Relaxed point defects in WTiAlB6 (R3m)

Each is one defect in a periodic cell, named by the atoms that it adds and removes. Nearby atoms may have rearranged, and its site needn't be the most stable one. Unless it was free, the lattice is the bulk crystal's, which may come from another functional.

One interstitial H atom (Al2B12HTi2W2), relaxed in r2SCAN with the lattice free:
19
Lattice="-2.596 4.4718 -0.0131 2.5988 4.4734 -0.017 -5.1909 -2.961 -6.7438" pbc="T T T"
Ti -5.158 -0.002 -6.722
B -3.445 0.005 -5.21
B -4.335 4.477 -5.15
B -4.323 -1.479 -5.115
B -6.053 1.494 -5.116
B -4.325 1.499 -5.13
B -3.457 2.99 -5.13
Al -2.832 4.478 -3.458
Ti -2.645 1.503 -3.38
H -0.986 4.46 -3.396
W -2.629 7.44 -3.446
B -0.859 1.49 -1.711
B -3.45 2.985 -1.715
B -1.726 2.979 -1.699
B 0.864 4.483 -1.695
B -1.717 5.973 -1.714
B -0.839 4.488 -1.627
W -2.542 4.491 -0.088
Al 0.043 5.967 -0.077
